Relaxed surfaces of CoFe4As4 (I4/m)

Miller indices refer to the conventional cell with roughly a = 8.8 Å, c = 3.7 Å. A slab's termination, or an adsorbate's site, needn't be the most stable one. Unless it was free, the lattice is the bulk crystal's, which may come from another functional.

A (110) slab (8 As, 2 Co and 8 Fe atoms, net moment 23.6 μB), relaxed in r2SCAN:
18
Lattice="3.6827 0 0 1.8413 6.1702 0 0 0 24.5052" pbc="T T F"
As 1.841 5.022 7.074
Fe 1.841 0.445 7.565
As 3.683 2.081 7.835
Fe 3.683 4.438 8.704
Co 3.683 0.017 9.204
Fe 1.841 1.729 9.633
As 1.841 4.098 10.409
Fe 3.683 5.718 10.887
As 3.683 1.268 11.27
As 3.683 4.902 13.235
Fe 3.683 0.452 13.618
As 1.841 2.073 14.096
Fe 1.841 4.441 14.872
Co 3.683 6.154 15.301
Fe 3.683 1.732 15.802
As 3.683 4.089 16.67
Fe 1.841 5.725 16.94
As 1.841 1.148 17.431

A (231) slab (24 As, 6 Co and 24 Fe atoms, net moment 71.9 μB), relaxed in r2SCAN:
54
Lattice="6.4391 0 0 2.6328 10.7659 0 0 0 25.6092" pbc="T T F"
As 3.849 3.323 7.031
Fe 5.868 4.589 7.58
As 6.61 9.382 7.603
As 1.523 5.883 7.774
Fe 3.64 0.937 7.859
Co 5.72 2.172 7.93
As 1.265 0.945 8.099
Fe 1.618 3.416 8.189
Fe 8.322 10.564 8.635
As 4.885 6.302 9.021
Fe 6.966 7.62 9.335
Fe 4.671 3.749 9.502
Co 6.873 4.971 9.753
As 2.804 8.776 9.886
Fe 2.542 6.261 10.04
As 4.463 1.34 10.072
Fe 6.78 2.392 10.084
As 2.41 3.783 10.509
As 6.013 9.094 11.065
Fe 5.866 6.582 11.391
Fe 8.131 10.393 11.516
As 5.745 4.088 11.721
Co 8.012 7.894 11.774
As 1.219 0.898 11.905
Fe 1.47 5.358 12.132
Fe 3.797 9.191 12.164
As 3.565 6.685 12.397
As 4.453 1.189 13.213
Fe 6.855 9.449 13.445
Fe 6.548 2.516 13.477
As 6.8 6.976 13.704
Co 2.64 10.746 13.836
As 2.274 3.786 13.888
Fe 2.521 8.247 14.093
Fe 2.153 1.292 14.218
As 4.638 9.546 14.545
As 5.609 4.091 15.1
Fe 7.678 5.482 15.525
As 3.556 6.534 15.537
Fe 5.477 1.613 15.57
As 7.848 9.864 15.723
Co 1.146 2.903 15.856
Fe 3.347 4.125 16.107
Fe 1.053 0.254 16.274
As 3.134 1.572 16.588
Fe 2.329 8.076 16.975
Fe 6.401 4.458 17.42
As 6.754 6.93 17.51
Co 2.299 5.702 17.68
Fe 4.378 6.937 17.75
As 6.496 1.991 17.836
Fe 2.151 3.285 18.029
As 4.042 9.258 18.006
As 4.169 4.551 18.578

A (001) slab (24 As, 6 Co and 24 Fe atoms, net moment 71.3 μB), relaxed in r2SCAN:
54
Lattice="8.726 0 0 0 8.726 0 0 0 23.3467" pbc="T T F"
As 2.233 0.666 7.039
As 8.06 2.233 7.039
As 0.666 6.493 7.039
As 6.493 8.06 7.039
Co 0 0 7.106
Fe 3.354 2.806 7.488
Fe 5.92 3.354 7.488
Fe 2.806 5.372 7.488
Fe 5.372 5.92 7.488
Fe 7.147 0.861 8.851
Fe 0.861 1.579 8.851
Fe 7.865 7.147 8.851
Fe 1.579 7.865 8.851
Co 4.363 4.363 9.002
As 4.928 1.815 9.068
As 1.815 3.798 9.068
As 6.911 4.928 9.068
As 3.798 6.911 9.068
As 2.337 0.589 10.695
As 8.137 2.337 10.695
As 0.589 6.389 10.695
As 6.389 8.137 10.695
Co 0 0 10.756
Fe 3.456 2.812 10.779
Fe 5.914 3.456 10.779
Fe 2.812 5.27 10.779
Fe 5.27 5.914 10.779
Fe 7.175 0.907 12.568
Fe 0.907 1.551 12.568
Co 4.363 4.363 12.591
Fe 7.819 7.175 12.568
Fe 1.551 7.819 12.568
As 4.952 2.026 12.652
As 2.026 3.774 12.652
As 6.701 4.952 12.652
As 3.774 6.701 12.652
Co 0 0 14.344
As 2.548 0.565 14.279
As 8.161 2.548 14.279
As 0.565 6.178 14.279
As 6.178 8.161 14.279
Fe 3.502 2.784 14.495
Fe 5.942 3.502 14.495
Fe 2.784 5.224 14.495
Fe 5.224 5.942 14.495
Fe 7.169 1.009 15.859
Fe 1.009 1.557 15.859
Fe 7.717 7.169 15.859
Fe 1.557 7.717 15.859
Co 4.363 4.363 16.241
As 5.029 2.13 16.308
As 2.13 3.697 16.308
As 6.596 5.029 16.308
As 3.697 6.596 16.308

A (101) slab (32 As, 8 Co and 32 Fe atoms, net moment 96.6 μB), relaxed in r2SCAN with the first 26 atoms held:
72
Lattice="8.726 0 0 0 9.4713 0 0 0 27.7116" pbc="T T F"
As 4.964 3.989 11.616
As 0.601 8.724 11.616
Fe 0.88 3.562 11.796
Fe 5.243 8.297 11.796
Fe 7.191 2.959 12.051
Fe 2.828 7.694 12.051
Fe 1.535 1.337 12.735
Fe 5.898 6.073 12.735
Fe 7.846 0.734 12.99
Fe 3.483 5.47 12.99
As 3.762 0.307 13.17
As 8.125 5.043 13.17
As 2.365 3.418 13.856
As 6.728 8.153 13.856
Co 0 2.864 14.09
Co 4.363 7.599 14.09
As 6.361 2.31 14.323
As 1.998 7.046 14.323
As 0.601 0.685 15.009
As 4.964 5.42 15.009
Fe 5.243 0.258 15.189
Fe 0.88 4.994 15.189
Fe 7.191 4.391 15.444
Fe 2.828 9.126 15.444
Fe 1.535 2.769 16.128
Fe 5.898 7.505 16.128
As 2.093 1.008 7.306
As 2.062 4.676 7.749
As 6.423 9.387 7.742
Co 8.63 0.649 7.96
Co 4.305 5.452 8.045
As 4.91 3.159 8.059
As 0.493 7.851 8.1
Fe 1.151 2.65 8.691
Fe 5.487 7.36 8.741
Fe 6.855 1.983 8.926
Fe 2.511 6.724 8.965
Fe 5.991 4.727 9.531
Fe 1.675 9.47 9.499
As 8.161 3.859 9.823
Fe 3.321 4.058 9.791
As 3.811 8.615 9.833
Fe 7.691 8.804 9.806
Co 8.704 1.488 10.545
As 2.524 1.994 10.616
Co 4.348 6.209 10.59
As 6.904 6.719 10.6
As 6.248 0.956 11.036
As 1.876 5.685 11.048
As 3.809 1.793 16.416
Fe 7.787 2.208 16.388
As 8.145 6.512 16.406
Fe 3.497 6.894 16.375
As 6.84 0.084 17.126
As 2.43 4.82 17.181
Co 8.681 4.266 17.525
As 6.126 3.858 17.595
Co 4.457 9.042 17.569
As 2.114 8.383 17.774
As 0.501 1.803 18.298
Fe 2.713 1.091 18.412
Fe 5.38 1.733 18.359
Fe 0.891 6.337 18.418
Fe 7.15 5.857 18.549
As 4.89 6.817 18.453
Fe 1.601 3.751 19.176
Fe 6.405 8.518 19.208
Fe 7.627 3.213 19.395
Fe 4.421 0.355 20.016
As 3.601 2.61 20.02
As 8.211 7.249 20.12
As 6.68 1.124 20.396

A (211) slab (16 As, 4 Co and 16 Fe atoms, net moment 49.6 μB), relaxed in r2SCAN with the first 18 atoms held:
36
Lattice="6.4391 0 0 -1.5797 8.1296 0 0 0 23.8853" pbc="T T F"
As 5.77 1.71 9.748
As 2.536 2.978 9.921
Fe 4.803 4.014 9.923
Fe 1.636 5.352 10.062
As 3.903 6.388 10.064
As 0.669 7.656 10.237
Fe 0.444 3.473 11.205
Co -0.527 5.832 11.332
Fe 0.083 0.061 11.459
As 4.717 4.008 12.427
As 1.483 5.276 12.599
Fe 3.75 6.312 12.602
As 4.429 0.556 12.743
Fe 0.583 7.65 12.74
As 1.195 1.824 12.915
Fe -0.61 5.771 13.883
Co 0 0 14.01
Fe 5.469 2.359 14.137
As 3.242 1.013 6.804
As -1.421 7.842 7.265
Fe 5.415 1.738 7.445
As 5.053 4.191 7.354
Fe 2.859 3.214 7.607
As 1.598 5.303 7.593
Fe 1.57 1.176 8.502
Co 0.527 3.44 8.602
Fe -0.474 5.979 8.731
Fe 3.885 4.265 14.804
Fe 4.13 0.366 15.097
Fe 1.779 2.089 15.245
As 1.482 4.507 15.273
As 3.912 6.559 15.533
As 0.249 7.733 15.563
Co -0.435 3.566 15.951
Fe 6.219 1.075 16.21
As 4.016 2.381 16.474

A (112) slab (28 As, 7 Co and 28 Fe atoms, net moment 85.1 μB), relaxed in r2SCAN:
63
Lattice="6.4391 0 0 0 12.3405 0 0 0 27.056" pbc="T T F"
As 2.769 11.501 7.06
As 5.839 4.156 7.922
Fe 4.952 11.945 8.034
Fe 6.434 1.814 8.387
Co 0.42 6.178 8.406
Fe 0.943 10.669 8.433
As 1.465 8.24 8.529
As 2.414 4.995 8.833
Fe 2.144 0.43 8.913
As 4.28 1.432 9.503
Fe 4.725 5.548 9.566
As 5.165 10.187 9.639
Co 6.381 0.027 9.955
Fe 6.025 7.946 9.982
Fe 0.474 4.413 10.171
As 1.286 2.147 10.448
Fe 1.659 6.654 10.483
As 1.984 11.024 10.674
As 3.898 7.421 11.063
Fe 4.244 11.891 11.248
As 4.733 4.041 11.456
Fe 5.505 1.69 11.649
Co 5.901 6.175 11.779
Fe 6.317 10.631 11.886
As 0.702 8.273 12.147
Fe 1.131 0.447 12.249
As 1.48 4.937 12.36
As 3.382 1.24 12.942
Fe 3.762 5.709 13.014
As 4.157 10.259 13.152
Fe 4.926 7.879 13.334
Co 5.386 0 13.528
Fe 5.846 4.462 13.722
As 0.176 2.082 13.904
Fe 0.571 6.631 14.042
As 0.951 11.1 14.114
As 2.853 7.403 14.696
Fe 3.202 11.894 14.807
As 3.631 4.067 14.909
Fe 4.455 1.71 15.17
Co 4.871 6.165 15.277
Fe 5.267 10.65 15.407
As 6.039 8.299 15.6
Fe 0.089 0.449 15.808
As 0.435 4.919 15.993
As 2.349 1.316 16.381
Fe 2.674 5.687 16.573
As 3.047 10.194 16.608
Fe 3.858 7.927 16.885
Fe 4.747 4.394 17.074
Co 4.391 12.314 17.101
As 5.607 2.153 17.417
Fe 6.047 6.792 17.49
As 0.052 10.909 17.553
Fe 2.189 11.911 18.143
As 1.918 7.345 18.223
As 2.868 4.101 18.527
Fe 3.39 1.672 18.623
Co 3.913 6.163 18.65
Fe 4.338 10.526 18.669
Fe 5.82 0.395 19.022
As 4.933 8.184 19.134
As 1.563 0.84 19.996
